Relaxed point defects in In3GeCdN5 (C2221)

Each is one defect in a periodic cell, named by the atoms that it adds and removes. Nearby atoms may have rearranged, and its site needn't be the most stable one. Unless it was free, the lattice is the bulk crystal's, which may come from another functional.

In in place of one Cd atom (Cd7Ge8In25N40, charge +1), relaxed in r2SCAN:
80
Lattice="-9.951 0 0 -4.9755 0 9.9311 -2.4878 11.789 -4.9656" pbc="T T T"
In -9.948 10.584 -3.734
In -4.975 10.583 -3.722
N -8.661 11.783 -2.489
N -3.838 7.151 -2.37
N -11.095 9.266 -2.404
N -6.047 9.305 -2.357
N -8.884 7.111 -2.323
Ge -9.966 8.205 -1.257
Ge -4.957 8.236 -1.258
In -7.46 10.503 -1.25
Cd -9.944 3.604 -1.242
Cd -4.977 3.599 -1.243
In -7.464 5.89 -1.25
In -2.48 5.864 -1.232
In -12.443 10.526 -1.233
N -11.04 7.116 -0.176
N -6.022 7.108 -0.21
N -8.888 9.302 -0.174
N -3.876 9.299 -0.141
N -11.231 11.784 -0.005
N -6.265 11.781 -0.004
N -6.377 2.482 0.134
N -1.403 2.49 0.131
N -8.533 4.686 0.173
N -3.569 4.68 0.173
In -9.949 1.295 1.238
In -4.973 1.282 1.237
Ge -7.459 3.565 1.235
Ge -2.488 3.565 1.239
In -9.95 5.9 1.237
In -4.974 5.905 1.238
Cd -7.46 8.185 1.207
In -14.923 10.559 1.238
In -9.948 10.553 1.236
Cd -12.44 8.183 1.265
N -8.543 2.49 2.343
N -3.57 2.481 2.339
N -11.366 4.686 2.302
N -6.379 4.68 2.302
N -11.141 0.007 2.478
N -13.631 11.782 2.478
N -8.666 11.783 2.479
N -8.858 7.116 2.648
N -11.01 9.3 2.645
N -6.072 9.3 2.614
N -13.878 7.11 2.686
In -7.458 1.232 3.719
In -2.488 1.229 3.724
Cd -9.954 3.604 3.716
Cd -4.97 3.599 3.717
In -12.436 5.89 3.724
In -7.468 5.865 3.706
Ge -14.942 8.238 3.733
Ge -9.932 8.204 3.73
In -12.436 10.502 3.723
In -7.456 10.525 3.708
N -11.016 7.111 4.796
N -6.111 7.152 4.843
N -13.851 9.308 4.832
N -8.805 9.264 4.879
N -11.236 11.783 4.961
N -11.351 2.485 5.1
N -6.374 2.484 5.1
N -13.513 4.679 5.134
N -8.535 4.677 5.138
In -9.948 1.279 6.202
In -4.974 1.278 6.201
Ge -12.437 3.562 6.202
Ge -7.462 3.558 6.203
In -14.918 5.876 6.206
In -9.958 5.874 6.199
Cd -12.437 8.186 6.203
In -7.462 8.182 6.204
N -13.523 2.484 7.304
N -8.549 2.483 7.306
N -11.363 4.678 7.272
N -6.389 4.677 7.268
In -12.434 1.229 8.681
In -7.463 1.232 8.685
N -13.733 0.007 9.926

In in place of one Ge atom (Cd8Ge7In25N40, charge -1), relaxed in r2SCAN:
80
Lattice="-9.951 0 0 -4.9755 0 9.9311 -2.4878 11.789 -4.9656" pbc="T T T"
N -6.269 11.743 -4.914
In -9.965 10.537 -3.743
In -4.962 10.539 -3.703
N -8.657 11.742 -2.532
N -13.626 11.783 -2.482
N -3.909 7.11 -2.302
N -8.839 7.164 -2.288
N -11.042 9.295 -2.348
N -6.048 9.296 -2.33
In -7.454 10.513 -1.256
Cd -9.926 3.608 -1.224
Cd -5.003 3.616 -1.223
In -7.47 5.893 -1.23
In -2.467 5.931 -1.215
Ge -9.942 8.246 -1.228
Ge -4.974 8.212 -1.232
In -12.441 10.493 -1.242
N -6.053 7.111 -0.164
N -11.014 7.165 -0.138
N -8.867 9.349 -0.141
N -3.879 9.286 -0.136
N -6.222 11.747 -0.011
N -11.261 11.784 -0.007
N -1.396 2.472 0.13
N -6.395 2.479 0.164
N -8.527 4.687 0.204
N -3.562 4.689 0.167
In -9.95 1.28 1.243
In -4.975 1.276 1.244
Ge -2.485 3.564 1.217
In -9.951 5.912 1.243
In -4.976 5.894 1.242
Cd -7.473 8.206 1.216
In -14.926 10.522 1.242
In -9.951 10.594 1.243
Ge -7.466 3.564 1.269
Cd -12.429 8.206 1.268
N -3.555 2.479 2.322
N -11.374 4.686 2.282
N -6.387 4.688 2.318
N -8.554 2.473 2.356
N -13.679 11.747 2.496
N -8.641 11.786 2.492
N -13.849 7.11 2.648
N -8.888 7.165 2.625
N -11.035 9.35 2.626
N -6.069 9.284 2.62
In -7.451 1.174 3.689
In -2.487 1.223 3.716
Cd -9.976 3.609 3.711
Cd -4.947 3.615 3.709
In -12.431 5.893 3.715
In -7.482 5.931 3.7
Ge -14.927 8.211 3.717
Ge -9.959 8.248 3.714
In -12.448 10.514 3.741
In -7.458 10.493 3.725
N -6.042 7.11 4.787
N -11.062 7.165 4.772
N -13.852 9.296 4.814
N -8.859 9.299 4.833
N -6.232 2.329 4.957
N -8.662 4.804 5.024
N -16.225 11.783 4.966
N -11.367 2.476 5.103
N -13.501 4.695 5.142
In -9.997 1.241 6.221
In -4.929 1.24 6.194
In -7.463 3.528 6.209
Ge -12.439 3.568 6.208
In -14.891 5.941 6.225
In -9.986 5.941 6.191
Cd -12.438 8.22 6.208
Cd -7.464 8.153 6.208
N -13.512 2.476 7.313
N -11.377 4.695 7.274
N -6.264 4.804 7.392
N -8.695 2.329 7.461
In -12.437 1.224 8.7
In -7.475 1.174 8.728
